Relaxed structures: AgInTe2O8

Biaxial strain was applied to AgInTe2O8 in the (001) plane. Positive strain is tensile. Indices refer to the conventional cell of the ordered crystal (C2/m). The atoms and the rest of the lattice relaxed, so that the only stress is the imposed one.

AgInTe2O8 (C2/m), relaxed in r2SCAN+SOC (our DFT code):
{"group": "C2/m", "cell": {"a": 8.815, "b": 5.925, "c": 7.352, "beta": 91.16}, "sites": [["Ag", "2a", 0, 0, 0], ["In", "2c", 0, 0, 0.5], ["O", "4i", 0.238, 0, 0.4683], ["O", "4i", 0.2423, 0.5, 0.9503], ["O", "8j", 0.0207, 0.2506, 0.7145], ["Te", "4i", 0.1445, 0.5, 0.7334]]}

AgInTe2O8 (C2/m), relaxed in r2SCANh (VASP):
{"group": "C2/m", "cell": {"a": 8.786, "b": 5.908, "c": 7.351, "beta": 90.99}, "sites": [["Ag", "2a", 0, 0, 0], ["In", "2c", 0, 0, 0.5], ["O", "4i", 0.2375, 0, 0.4642], ["O", "4i", 0.2383, 0.5, 0.9515], ["O", "8j", 0.021, 0.2518, 0.7131], ["Te", "4i", 0.1436, 0.5, 0.7347]]}

AgInTe2O8 (C2/m), -1.5% biaxial strain in the (001) plane, relaxed in HSE06 (our DFT code):
{"group": "C2/m", "cell": {"a": 8.946, "b": 5.814, "c": 7.91, "beta": 93.66}, "sites": [["Ag", "2a", 0, 0, 0], ["In", "2c", 0, 0, 0.5], ["O", "4i", 0.2319, 0, 0.4634], ["O", "4i", 0.2445, 0, 0.0776], ["O", "8j", 0.0332, 0.2506, 0.7003], ["Te", "4i", 0.1561, 0.5, 0.7193]]}

AgInTe2O8 (C2/m), -1.5% biaxial strain in the (001) plane, relaxed in PBEsol (our DFT code):
{"group": "C2/m", "cell": {"a": 8.816, "b": 5.831, "c": 7.417, "beta": 91.87}, "sites": [["Ag", "2a", 0, 0, 0], ["In", "2c", 0, 0, 0.5], ["O", "4i", 0.2393, 0, 0.4742], ["O", "4i", 0.2455, 0, 0.055], ["O", "8j", 0.0222, 0.2465, 0.7184], ["Te", "4i", 0.1493, 0.5, 0.7312]]}

AgInTe2O8 (C2/m), -1.5% biaxial strain in the (001) plane, relaxed in r2SCAN (our DFT code):
{"group": "C2/m", "cell": {"a": 8.68, "b": 5.836, "c": 7.466, "beta": 90.14}, "sites": [["Ag", "2a", 0, 0, 0], ["In", "2c", 0, 0, 0.5], ["O", "4i", 0.2367, 0.5, 0.948], ["O", "4i", 0.2418, 0, 0.4678], ["O", "8j", 0.0153, 0.2475, 0.7155], ["Te", "4i", 0.1408, 0.5, 0.7346]]}

AgInTe2O8 (C2/m), -1.5% biaxial strain in the (001) plane, relaxed in r2SCAN+SOC (our DFT code):
{"group": "C2/m", "cell": {"a": 8.68, "b": 5.837, "c": 7.474, "beta": 90.24}, "sites": [["Ag", "2a", 0, 0, 0], ["In", "2c", 0, 0, 0.5], ["O", "4i", 0.2374, 0.5, 0.9474], ["O", "4i", 0.2417, 0, 0.468], ["O", "8j", 0.0156, 0.2475, 0.7153], ["Te", "4i", 0.1411, 0.5, 0.7342]]}

AgInTe2O8 (C2/m), -1.5% biaxial strain in the (001) plane, relaxed in r2SCANh (VASP):
{"group": "C2/m", "cell": {"a": 8.647, "b": 5.821, "c": 7.459, "beta": 90.11}, "sites": [["Ag", "2a", 0, 0, 0], ["In", "2c", 0, 0, 0.5], ["O", "4i", 0.2321, 0.5, 0.0508], ["O", "4i", 0.2416, 0, 0.5357], ["O", "8j", 0.0152, 0.2485, 0.2855], ["Te", "4i", 0.1393, 0.5, 0.2642]]}

AgInTe2O8 (C2/m), +1.5% biaxial strain in the (001) plane, relaxed in HSE06 (our DFT code):
{"group": "C2/m", "cell": {"a": 9.224, "b": 5.991, "c": 7.752, "beta": 95.5}, "sites": [["Ag", "2a", 0, 0, 0], ["In", "2c", 0, 0, 0.5], ["O", "4i", 0.2247, 0, 0.4616], ["O", "4i", 0.2379, 0, 0.0741], ["O", "8j", 0.0428, 0.2566, 0.6963], ["Te", "4i", 0.1618, 0.5, 0.7167]]}

AgInTe2O8 (C2/m), +1.5% biaxial strain in the (001) plane, relaxed in PBEsol (our DFT code) (doubtful: it relaxed to a cell whose proportions differ from the given one's by over 8%):
{"group": "C2/m", "cell": {"a": 9.084, "b": 6.009, "c": 7.162, "beta": 93.53}, "sites": [["Ag", "2a", 0, 0, 0], ["In", "2c", 0, 0, 0.5], ["O", "4i", 0.2326, 0, 0.4751], ["O", "4i", 0.2388, 0, 0.0478], ["O", "8j", 0.0309, 0.2526, 0.7178], ["Te", "4i", 0.1545, 0.5, 0.7298]]}

AgInTe2O8 (C2/m), +1.5% biaxial strain in the (001) plane, relaxed in r2SCAN (our DFT code):
{"group": "C2/m", "cell": {"a": 8.941, "b": 6.014, "c": 7.234, "beta": 92.06}, "sites": [["Ag", "2a", 0, 0, 0], ["In", "2c", 0, 0, 0.5], ["O", "4i", 0.2344, 0, 0.4679], ["O", "4i", 0.2463, 0.5, 0.954], ["O", "8j", 0.0254, 0.2537, 0.7137], ["Te", "4i", 0.1476, 0.5, 0.7331]]}

AgInTe2O8 (C2/m), +1.5% biaxial strain in the (001) plane, relaxed in r2SCAN+SOC (our DFT code):
{"group": "C2/m", "cell": {"a": 8.942, "b": 6.014, "c": 7.234, "beta": 92.09}, "sites": [["Ag", "2a", 0, 0, 0], ["In", "2c", 0, 0, 0.5], ["O", "4i", 0.2345, 0, 0.4681], ["O", "4i", 0.2466, 0.5, 0.9539], ["O", "8j", 0.0255, 0.2537, 0.7138], ["Te", "4i", 0.1477, 0.5, 0.733]]}

AgInTe2O8 (C2/m), +1.5% biaxial strain in the (001) plane, relaxed in r2SCANh (VASP):
{"group": "C2/m", "cell": {"a": 8.907, "b": 5.998, "c": 7.244, "beta": 91.94}, "sites": [["Ag", "2a", 0, 0, 0], ["In", "2c", 0, 0, 0.5], ["O", "4i", 0.2341, 0, 0.4643], ["O", "4i", 0.243, 0.5, 0.9541], ["O", "8j", 0.0258, 0.255, 0.7119], ["Te", "4i", 0.1469, 0.5, 0.7337]]}

AgInTe2O8 (C2/m), +3% biaxial strain in the (001) plane, relaxed in HSE06 (our DFT code) (doubtful: two programs disagree under PBEsol):
{"group": "C2/m", "cell": {"a": 9.364, "b": 6.08, "c": 7.696, "beta": 96.51}, "sites": [["Ag", "2a", 0, 0, 0], ["In", "2c", 0, 0, 0.5], ["O", "4i", 0.2209, 0, 0.46], ["O", "4i", 0.2344, 0, 0.0726], ["O", "8j", 0.0479, 0.2593, 0.6939], ["Te", "4i", 0.165, 0.5, 0.7153]]}

AgInTe2O8 (C2/m), +3% biaxial strain in the (001) plane, relaxed in PBEsol (our DFT code) (doubtful: it relaxed to a cell whose proportions differ from the given one's by over 8%):
{"group": "C2/m", "cell": {"a": 9.219, "b": 6.098, "c": 7.042, "beta": 94.35}, "sites": [["Ag", "2a", 0, 0, 0], ["In", "2c", 0, 0, 0.5], ["O", "4i", 0.2293, 0, 0.4751], ["O", "4i", 0.2356, 0, 0.0438], ["O", "8j", 0.0352, 0.2557, 0.7174], ["Te", "4i", 0.1571, 0.5, 0.7292]]}

AgInTe2O8 (C2/m), +3% biaxial strain in the (001) plane, relaxed in r2SCAN (our DFT code) (doubtful: it relaxed to a cell whose proportions differ from the given one's by over 8%):
{"group": "C2/m", "cell": {"a": 9.073, "b": 6.103, "c": 7.115, "beta": 92.99}, "sites": [["Ag", "2a", 0, 0, 0], ["In", "2c", 0, 0, 0.5], ["O", "4i", 0.2309, 0, 0.4672], ["O", "4i", 0.2495, 0, 0.0416], ["O", "8j", 0.0302, 0.2568, 0.7132], ["Te", "4i", 0.1508, 0.5, 0.733]]}

AgInTe2O8 (C2/m), +3% biaxial strain in the (001) plane, relaxed in r2SCAN+SOC (our DFT code) (doubtful: it relaxed to a cell whose proportions differ from the given one's by over 8%):
{"group": "C2/m", "cell": {"a": 9.073, "b": 6.103, "c": 7.113, "beta": 93.02}, "sites": [["Ag", "2a", 0, 0, 0], ["In", "2c", 0, 0, 0.5], ["O", "4i", 0.2309, 0, 0.4674], ["O", "4i", 0.2493, 0, 0.0417], ["O", "8j", 0.0303, 0.2567, 0.7133], ["Te", "4i", 0.1509, 0.5, 0.7329]]}

AgInTe2O8 (C2/m), +3% biaxial strain in the (001) plane, relaxed in r2SCANh (VASP) (doubtful: it relaxed to a cell whose proportions differ from the given one's by over 8%):
{"group": "C2/m", "cell": {"a": 9.037, "b": 6.087, "c": 7.109, "beta": 92.82}, "sites": [["Ag", "2a", 0, 0, 0], ["In", "2c", 0, 0, 0.5], ["O", "4i", 0.2303, 0, 0.4626], ["O", "4i", 0.2465, 0.5, 0.9603], ["O", "8j", 0.0305, 0.2581, 0.7116], ["Te", "4i", 0.15, 0.5, 0.7348]]}

AgInTe2O8 (C2/m), +3% biaxial strain in the (001) plane, other dimensions held, relaxed in HSE06 (our DFT code):
{"group": "C2/m", "cell": {"a": 9.357, "b": 6.08, "c": 7.826, "beta": 94.62}, "sites": [["Ag", "2a", 0, 0, 0], ["In", "2c", 0, 0, 0.5], ["O", "4i", 0.2211, 0, 0.4625], ["O", "4i", 0.2358, 0, 0.0827], ["O", "8j", 0.0465, 0.2591, 0.6928], ["Te", "4i", 0.1634, 0.5, 0.7129]]}

AgInTe2O8 (C2/m), +3% biaxial strain in the (001) plane, other dimensions held, relaxed in PBEsol (our DFT code):
{"group": "C2/m", "cell": {"a": 9.218, "b": 6.098, "c": 7.289, "beta": 92.76}, "sites": [["Ag", "2a", 0, 0, 0], ["In", "2c", 0, 0, 0.5], ["O", "4i", 0.2285, 0, 0.4751], ["O", "4i", 0.235, 0, 0.0593], ["O", "8j", 0.0361, 0.2548, 0.7134], ["Te", "4i", 0.1571, 0.5, 0.7256]]}

AgInTe2O8 (C2/m), +3% biaxial strain in the (001) plane, other dimensions held, relaxed in r2SCAN (our DFT code):
{"group": "C2/m", "cell": {"a": 9.075, "b": 6.103, "c": 7.354, "beta": 91.19}, "sites": [["Ag", "2a", 0, 0, 0], ["In", "2c", 0, 0, 0.5], ["O", "4i", 0.2307, 0, 0.4696], ["O", "4i", 0.2495, 0, 0.059], ["O", "8j", 0.0299, 0.2558, 0.7098], ["Te", "4i", 0.1496, 0.5, 0.7276]]}

AgInTe2O8 (C2/m), +3% biaxial strain in the (001) plane, other dimensions held, relaxed in r2SCAN+SOC (our DFT code):
{"group": "C2/m", "cell": {"a": 9.075, "b": 6.103, "c": 7.352, "beta": 91.21}, "sites": [["Ag", "2a", 0, 0, 0], ["In", "2c", 0, 0, 0.5], ["O", "4i", 0.2307, 0, 0.4696], ["O", "4i", 0.2493, 0, 0.059], ["O", "8j", 0.03, 0.2558, 0.7098], ["Te", "4i", 0.1497, 0.5, 0.7276]]}

AgInTe2O8 (C2/m), +3% biaxial strain in the (001) plane, other dimensions held, relaxed in r2SCANh (VASP):
{"group": "C2/m", "cell": {"a": 9.04, "b": 6.087, "c": 7.34, "beta": 90.95}, "sites": [["Ag", "2a", 0, 0, 0], ["In", "2c", 0, 0, 0.5], ["O", "4i", 0.2305, 0, 0.4661], ["O", "4i", 0.2464, 0.5, 0.9424], ["O", "8j", 0.0298, 0.2571, 0.7084], ["Te", "4i", 0.1485, 0.5, 0.7287]]}
